Relaxed structures from a DFT study of the CsCl-type RuAl(110) / 7.9 Cl atoms per nm² / CsCl-type RuAl(110) junction

They can include metastable forms and reference structures, such as a clean host or a free molecule. Learned potentials proposed many of the starting structures, and made any amorphous part.

One of the parted halves (Al25ClRu25), relaxed in r2SCAN with the first 20 atoms held:
51
Lattice="7.3069 0 0 2.4356 8.6113 0 0 0 35" pbc="T T F"
Ru 3.653 0 6.5
Al 6.089 0.861 6.5
Ru 1.218 1.722 6.5
Al 3.653 2.583 6.5
Ru 6.089 3.445 6.5
Al 1.218 4.306 6.5
Ru 3.653 5.167 6.5
Al 6.089 6.028 6.5
Ru 8.525 6.889 6.5
Al 3.653 7.75 6.5
Ru 0 0 8.609
Al 2.436 0.861 8.609
Ru 4.871 1.722 8.609
Al 7.307 2.583 8.609
Ru 2.436 3.445 8.609
Al 4.871 4.306 8.609
Ru 7.307 5.167 8.609
Al 2.436 6.028 8.609
Ru 4.871 6.889 8.609
Al 7.307 7.75 8.609
Al 6.088 0.854 10.699
Ru 1.214 1.72 10.71
Al 3.647 2.584 10.701
Ru 6.086 3.437 10.709
Al 8.521 4.299 10.704
Ru 3.641 5.169 10.716
Al 6.089 6.019 10.7
Ru 8.527 6.874 10.718
Al 3.651 7.749 10.699
Ru 6.09 8.607 10.707
Al 2.429 0.862 12.818
Ru 4.861 1.718 12.785
Al 7.301 2.569 12.821
Ru 2.429 3.448 12.805
Al 4.86 4.308 12.801
Ru 7.311 5.156 12.807
Ru 4.874 6.879 12.787
Al 7.314 7.737 12.806
Ru 9.733 8.599 12.789
Al 2.438 6.027 12.877
Al 3.697 7.765 14.841
Al 6.092 0.867 14.874
Ru 1.199 1.692 14.924
Al 3.617 2.55 14.871
Ru 6.032 3.447 14.886
Al 8.461 4.234 14.874
Al 6.084 6.022 14.869
Ru 6.121 8.59 14.882
Ru 3.668 5.169 15
Ru 8.544 6.916 15.002
Cl 2.049 5.483 16.814

One of the parted halves (Al25Cl4Ru25), relaxed in r2SCAN with the first 20 atoms held:
54
Lattice="7.3069 0 0 2.4356 8.6113 0 0 0 35" pbc="T T F"
Al 3.656 0.003 25.803
Ru 6.091 0.864 25.803
Al 1.22 1.725 25.803
Ru 3.656 2.587 25.803
Al 6.091 3.448 25.803
Ru 1.22 4.309 25.803
Al 3.656 5.17 25.803
Ru 6.091 6.031 25.803
Al 8.527 6.892 25.803
Ru 3.656 7.753 25.803
Al 0.002 0.003 27.913
Ru 2.438 0.864 27.913
Al 4.874 1.725 27.913
Ru 7.309 2.587 27.913
Al 2.438 3.448 27.913
Ru 4.874 4.309 27.913
Al 7.309 5.17 27.913
Ru 2.438 6.031 27.913
Al 4.874 6.892 27.913
Ru 7.309 7.753 27.913
Cl 4.236 0.698 17.607
Cl 0.597 0.955 17.633
Cl 6.712 4.214 17.634
Cl 3.071 4.469 17.608
Ru 2.412 0.82 19.338
Ru 4.897 4.346 19.338
Ru 7.307 2.583 19.403
Ru 2.523 5.993 19.514
Ru 7.221 7.788 19.515
Al 4.882 1.797 19.59
Al 2.426 3.371 19.591
Al 7.385 5.284 19.597
Al 4.872 6.889 19.645
Al 9.666 8.497 19.597
Al 3.628 0.009 21.592
Ru 6.089 0.876 21.604
Al 1.216 1.709 21.561
Ru 3.654 2.585 21.601
Al 6.093 3.46 21.561
Ru 1.22 4.294 21.603
Al 3.681 5.161 21.591
Ru 6.106 6.029 21.634
Al 8.526 6.89 21.593
Ru 3.639 7.752 21.633
Al 7.306 0.007 23.716
Ru 2.432 0.873 23.7
Al 4.871 1.722 23.713
Ru 7.309 2.585 23.688
Al 2.439 3.449 23.712
Ru 4.878 4.298 23.7
Al 7.311 5.163 23.716
Ru 2.429 6.026 23.706
Al 4.873 6.891 23.719
Ru 7.316 7.756 23.706

One of the parted halves (Al25Cl3Ru25), relaxed in r2SCAN with the first 20 atoms held:
53
Lattice="7.3069 0 0 2.4356 8.6113 0 0 0 35" pbc="T T F"
Ru 3.653 0 6.5
Al 6.089 0.861 6.5
Ru 1.218 1.722 6.5
Al 3.653 2.583 6.5
Ru 6.089 3.445 6.5
Al 1.218 4.306 6.5
Ru 3.653 5.167 6.5
Al 6.089 6.028 6.5
Ru 8.525 6.889 6.5
Al 3.653 7.75 6.5
Ru 0 0 8.609
Al 2.436 0.861 8.609
Ru 4.871 1.722 8.609
Al 7.307 2.583 8.609
Ru 2.436 3.445 8.609
Al 4.871 4.306 8.609
Ru 7.307 5.167 8.609
Al 2.436 6.028 8.609
Ru 4.871 6.889 8.609
Al 7.307 7.75 8.609
Ru 3.652 0.005 10.716
Al 6.09 0.86 10.7
Ru 1.222 1.711 10.71
Al 3.654 2.582 10.702
Ru 6.082 3.445 10.706
Al 1.217 4.302 10.698
Ru 3.648 5.163 10.714
Al 6.087 6.033 10.7
Ru 8.532 6.896 10.714
Al 3.654 7.75 10.7
Ru 7.302 0.008 12.813
Al 2.445 0.848 12.85
Ru 4.881 1.719 12.81
Al 7.313 2.602 12.774
Ru 2.448 3.435 12.796
Ru 7.314 5.173 12.782
Al 2.428 6.02 12.822
Ru 4.849 6.895 12.795
Al 7.29 7.757 12.838
Al 4.887 4.309 12.851
Al 6.129 0.936 14.849
Al 3.672 2.541 14.824
Al 6.068 6.03 14.797
Ru 1.237 1.789 14.91
Al 1.253 4.347 14.87
Ru 8.453 6.877 14.919
Al 3.589 7.668 14.852
Ru 6.167 3.482 14.971
Ru 3.691 5.143 14.964
Ru 6.061 8.581 15.081
Cl 1.815 0.346 16.785
Cl 4.53 3.667 16.789
Cl 7.902 8.417 16.799

One of the parted halves (Al25Cl2Ru25), relaxed in r2SCAN with the first 20 atoms held:
52
Lattice="7.3069 0 0 2.4356 8.6113 0 0 0 35" pbc="T T F"
Al 3.656 0.003 25.803
Ru 6.091 0.864 25.803
Al 1.22 1.725 25.803
Ru 3.656 2.587 25.803
Al 6.091 3.448 25.803
Ru 1.22 4.309 25.803
Al 3.656 5.17 25.803
Ru 6.091 6.031 25.803
Al 8.527 6.892 25.803
Ru 3.656 7.753 25.803
Al 0.002 0.003 27.913
Ru 2.438 0.864 27.913
Al 4.874 1.725 27.913
Ru 7.309 2.587 27.913
Al 2.438 3.448 27.913
Ru 4.874 4.309 27.913
Al 7.309 5.17 27.913
Ru 2.438 6.031 27.913
Al 4.874 6.892 27.913
Ru 7.309 7.753 27.913
Cl 6.711 4.057 17.612
Cl 3.04 4.563 17.613
Ru 4.876 4.311 19.327
Al 0.004 0.006 19.544
Ru 2.409 0.833 19.521
Ru 7.241 2.549 19.479
Ru 2.512 6.075 19.48
Ru 7.342 7.788 19.521
Al 4.809 1.707 19.577
Al 2.378 3.369 19.557
Al 7.374 5.254 19.556
Al 4.943 6.915 19.575
Al 3.658 0.006 21.605
Ru 6.087 0.872 21.634
Al 1.204 1.722 21.602
Ru 3.642 2.599 21.614
Al 6.075 3.453 21.557
Ru 1.222 4.312 21.595
Al 3.677 5.17 21.558
Ru 6.11 6.024 21.614
Al 8.548 6.901 21.602
Ru 3.665 7.751 21.632
Al 0.004 0.004 23.716
Ru 2.436 0.869 23.71
Al 4.872 1.73 23.714
Ru 7.307 2.596 23.698
Al 2.436 3.452 23.711
Ru 4.875 4.31 23.693
Al 7.313 5.168 23.712
Ru 2.442 6.025 23.697
Al 4.878 6.89 23.714
Ru 7.314 7.751 23.71

One of the parted halves (Al25Cl2Ru25), relaxed in r2SCAN with the first 20 atoms held:
52
Lattice="7.3069 0 0 2.4356 8.6113 0 0 0 35" pbc="T T F"
Ru 3.653 0 6.5
Al 6.089 0.861 6.5
Ru 1.218 1.722 6.5
Al 3.653 2.583 6.5
Ru 6.089 3.445 6.5
Al 1.218 4.306 6.5
Ru 3.653 5.167 6.5
Al 6.089 6.028 6.5
Ru 8.525 6.889 6.5
Al 3.653 7.75 6.5
Ru 0 0 8.609
Al 2.436 0.861 8.609
Ru 4.871 1.722 8.609
Al 7.307 2.583 8.609
Ru 2.436 3.445 8.609
Al 4.871 4.306 8.609
Ru 7.307 5.167 8.609
Al 2.436 6.028 8.609
Ru 4.871 6.889 8.609
Al 7.307 7.75 8.609
Al 6.088 0.86 10.698
Ru 1.223 1.73 10.717
Al 3.652 2.585 10.699
Ru 6.096 3.443 10.708
Al 8.522 4.309 10.705
Ru 3.652 5.166 10.703
Al 6.09 6.023 10.705
Ru 8.516 6.888 10.708
Al 3.652 7.748 10.699
Ru 6.082 8.602 10.717
Ru 0.016 0.001 12.783
Al 2.434 0.86 12.824
Ru 4.852 1.719 12.782
Ru 2.419 3.452 12.805
Al 4.874 4.285 12.79
Ru 7.305 5.165 12.819
Al 2.429 6.047 12.792
Ru 4.884 6.88 12.803
Al 7.292 2.583 12.855
Al 7.318 7.748 12.854
Al 6.087 0.862 14.802
Ru 3.654 5.165 14.847
Al 3.631 2.57 14.876
Al 1.252 4.372 14.874
Al 6.054 5.963 14.873
Al 3.671 7.76 14.877
Ru 3.693 0.019 14.959
Ru 1.174 1.701 14.959
Ru 6.037 3.406 14.973
Ru 8.57 6.929 14.973
Cl 7.716 3.243 16.785
Cl 6.891 7.091 16.788

One of the parted halves (Al25Cl3Ru25), relaxed in r2SCAN with the first 20 atoms held:
53
Lattice="7.3069 0 0 2.4356 8.6113 0 0 0 35" pbc="T T F"
Al 3.656 0.003 25.803
Ru 6.091 0.864 25.803
Al 1.22 1.725 25.803
Ru 3.656 2.587 25.803
Al 6.091 3.448 25.803
Ru 1.22 4.309 25.803
Al 3.656 5.17 25.803
Ru 6.091 6.031 25.803
Al 8.527 6.892 25.803
Ru 3.656 7.753 25.803
Al 0.002 0.003 27.913
Ru 2.438 0.864 27.913
Al 4.874 1.725 27.913
Ru 7.309 2.587 27.913
Al 2.438 3.448 27.913
Ru 4.874 4.309 27.913
Al 7.309 5.17 27.913
Ru 2.438 6.031 27.913
Al 4.874 6.892 27.913
Ru 7.309 7.753 27.913
Cl 0.881 1.091 17.624
Cl 4.255 5.837 17.612
Cl 7.906 6.378 17.628
Ru 2.411 6.002 19.333
Ru 2.517 0.903 19.441
Ru 7.348 2.565 19.448
Al 4.91 1.768 19.543
Ru 4.804 4.297 19.494
Ru 7.329 7.823 19.502
Al 2.419 3.451 19.615
Al 7.246 5.091 19.561
Al 4.913 6.967 19.562
Al 2.458 8.573 19.589
Al 3.662 0.022 21.639
Ru 6.105 0.855 21.617
Al 1.237 1.729 21.561
Ru 3.663 2.593 21.632
Al 6.085 3.44 21.592
Ru 8.505 4.315 21.617
Al 3.638 5.177 21.575
Ru 6.087 6.039 21.6
Al 8.537 6.88 21.563
Ru 3.667 7.75 21.603
Al 0.003 0.001 23.711
Ru 2.431 0.865 23.706
Al 4.873 1.722 23.715
Ru 7.304 2.582 23.698
Al 2.437 3.453 23.713
Ru 4.881 4.316 23.699
Al 7.31 5.17 23.712
Ru 2.437 6.037 23.696
Al 4.874 6.892 23.713
Ru 7.314 7.742 23.703

One of the parted halves (Al25ClRu25), relaxed in r2SCAN with the first 20 atoms held:
51
Lattice="7.3069 0 0 2.4356 8.6113 0 0 0 35" pbc="T T F"
Ru 3.653 0 6.5
Al 6.089 0.861 6.5
Ru 1.218 1.722 6.5
Al 3.653 2.583 6.5
Ru 6.089 3.445 6.5
Al 1.218 4.306 6.5
Ru 3.653 5.167 6.5
Al 6.089 6.028 6.5
Ru 8.525 6.889 6.5
Al 3.653 7.75 6.5
Ru 0 0 8.609
Al 2.436 0.861 8.609
Ru 4.871 1.722 8.609
Al 7.307 2.583 8.609
Ru 2.436 3.445 8.609
Al 4.871 4.306 8.609
Ru 7.307 5.167 8.609
Al 2.436 6.028 8.609
Ru 4.871 6.889 8.609
Al 7.307 7.75 8.609
Ru 3.643 0.006 10.716
Al 6.091 0.856 10.699
Ru 1.222 1.711 10.718
Al 3.653 2.586 10.699
Ru 6.092 3.444 10.707
Al 1.219 4.302 10.698
Ru 3.652 5.168 10.71
Al 6.085 6.032 10.7
Ru 8.524 6.886 10.709
Al 3.651 7.747 10.704
Ru 4.878 1.719 12.786
Al 7.318 2.577 12.805
Ru 2.43 3.44 12.79
Al 4.869 4.313 12.818
Ru 7.301 5.169 12.784
Al 2.433 6.02 12.82
Ru 4.869 6.899 12.804
Al 7.299 7.759 12.801
Ru 2.443 8.607 12.807
Al 2.442 0.867 12.876
Al 3.701 2.606 14.842
Al 6.088 0.863 14.871
Ru 6.126 3.43 14.882
Al 1.226 4.32 14.876
Ru 3.639 5.145 14.923
Al 6.057 6.002 14.871
Ru 8.473 6.899 14.884
Al 3.594 7.686 14.872
Ru 3.673 0.009 14.997
Ru 1.241 1.758 14.999
Cl 2.047 0.317 16.81

One of the parted halves (Al25Cl4Ru25), relaxed in r2SCAN with the first 20 atoms held:
54
Lattice="7.3069 0 0 2.4356 8.6113 0 0 0 35" pbc="T T F"
Al 3.656 0.003 25.803
Ru 6.091 0.864 25.803
Al 1.22 1.725 25.803
Ru 3.656 2.587 25.803
Al 6.091 3.448 25.803
Ru 1.22 4.309 25.803
Al 3.656 5.17 25.803
Ru 6.091 6.031 25.803
Al 8.527 6.892 25.803
Ru 3.656 7.753 25.803
Al 0.002 0.003 27.913
Ru 2.438 0.864 27.913
Al 4.874 1.725 27.913
Ru 7.309 2.587 27.913
Al 2.438 3.448 27.913
Ru 4.874 4.309 27.913
Al 7.309 5.17 27.913
Ru 2.438 6.031 27.913
Al 4.874 6.892 27.913
Ru 7.309 7.753 27.913
Cl 1.845 2.496 17.636
Cl 5.511 2.751 17.608
Cl 9.113 7.593 17.607
Cl 5.471 7.847 17.634
Ru 7.335 2.629 19.339
Ru 7.288 7.714 19.338
Ru 2.441 0.865 19.403
Ru 4.963 4.274 19.514
Ru 2.354 6.07 19.515
Al 7.322 0.079 19.591
Al 4.865 1.653 19.591
Al 2.517 3.566 19.597
Al 7.312 5.172 19.646
Al 4.799 6.778 19.596
Ru 6.094 0.866 21.601
Al 1.225 1.742 21.561
Ru 3.659 2.575 21.603
Al 6.12 3.443 21.592
Ru 1.238 4.31 21.633
Al 3.658 5.172 21.592
Ru 6.078 6.034 21.633
Al 8.502 6.901 21.592
Ru 3.656 7.768 21.604
Al 6.091 8.602 21.561
Al 0.001 0.002 23.712
Ru 2.439 0.865 23.688
Al 4.877 1.729 23.713
Ru 7.316 2.578 23.7
Al 2.441 3.444 23.716
Ru 4.867 4.306 23.706
Al 7.31 5.171 23.719
Ru 2.447 6.036 23.706
Al 4.873 6.899 23.716
Ru 7.305 7.764 23.7

One of the parted halves (Al25Cl3Ru25, net moment 4.3 μB), relaxed in r2SCAN with the first 20 atoms held:
53
Lattice="7.3069 0 0 2.4356 8.6113 0 0 0 35" pbc="T T F"
Ru 3.653 0 6.5
Al 6.089 0.861 6.5
Ru 1.218 1.722 6.5
Al 3.653 2.583 6.5
Ru 6.089 3.445 6.5
Al 1.218 4.306 6.5
Ru 3.653 5.167 6.5
Al 6.089 6.028 6.5
Ru 8.525 6.889 6.5
Al 3.653 7.75 6.5
Ru 0 0 8.609
Al 2.436 0.861 8.609
Ru 4.871 1.722 8.609
Al 7.307 2.583 8.609
Ru 2.436 3.445 8.609
Al 4.871 4.306 8.609
Ru 7.307 5.167 8.609
Al 2.436 6.028 8.609
Ru 4.871 6.889 8.609
Al 7.307 7.75 8.609
Ru 3.653 0.002 10.716
Al 6.088 0.861 10.702
Ru 1.22 1.712 10.71
Al 3.653 2.58 10.704
Ru 6.083 3.443 10.704
Al 1.216 4.303 10.701
Ru 3.649 5.162 10.71
Al 6.088 6.031 10.705
Ru 8.529 6.896 10.712
Al 3.654 7.75 10.702
Ru 7.3 0.004 12.816
Al 2.445 0.846 12.842
Ru 4.879 1.717 12.814
Al 7.313 2.597 12.78
Ru 2.447 3.434 12.802
Al 4.881 4.308 12.83
Ru 7.312 5.168 12.79
Al 2.426 6.02 12.812
Ru 4.846 6.892 12.802
Al 7.288 7.754 12.84
Al 6.129 0.935 14.848
Al 3.673 2.547 14.835
Al 6.069 6.036 14.806
Ru 1.24 1.783 14.918
Al 1.248 4.332 14.872
Ru 8.469 6.862 14.931
Al 3.592 7.677 14.857
Ru 6.158 3.492 14.957
Ru 3.685 5.15 14.972
Ru 6.062 8.587 15.078
Cl 1.819 0.323 16.801
Cl 4.509 3.638 16.816
Cl 7.898 8.415 16.792
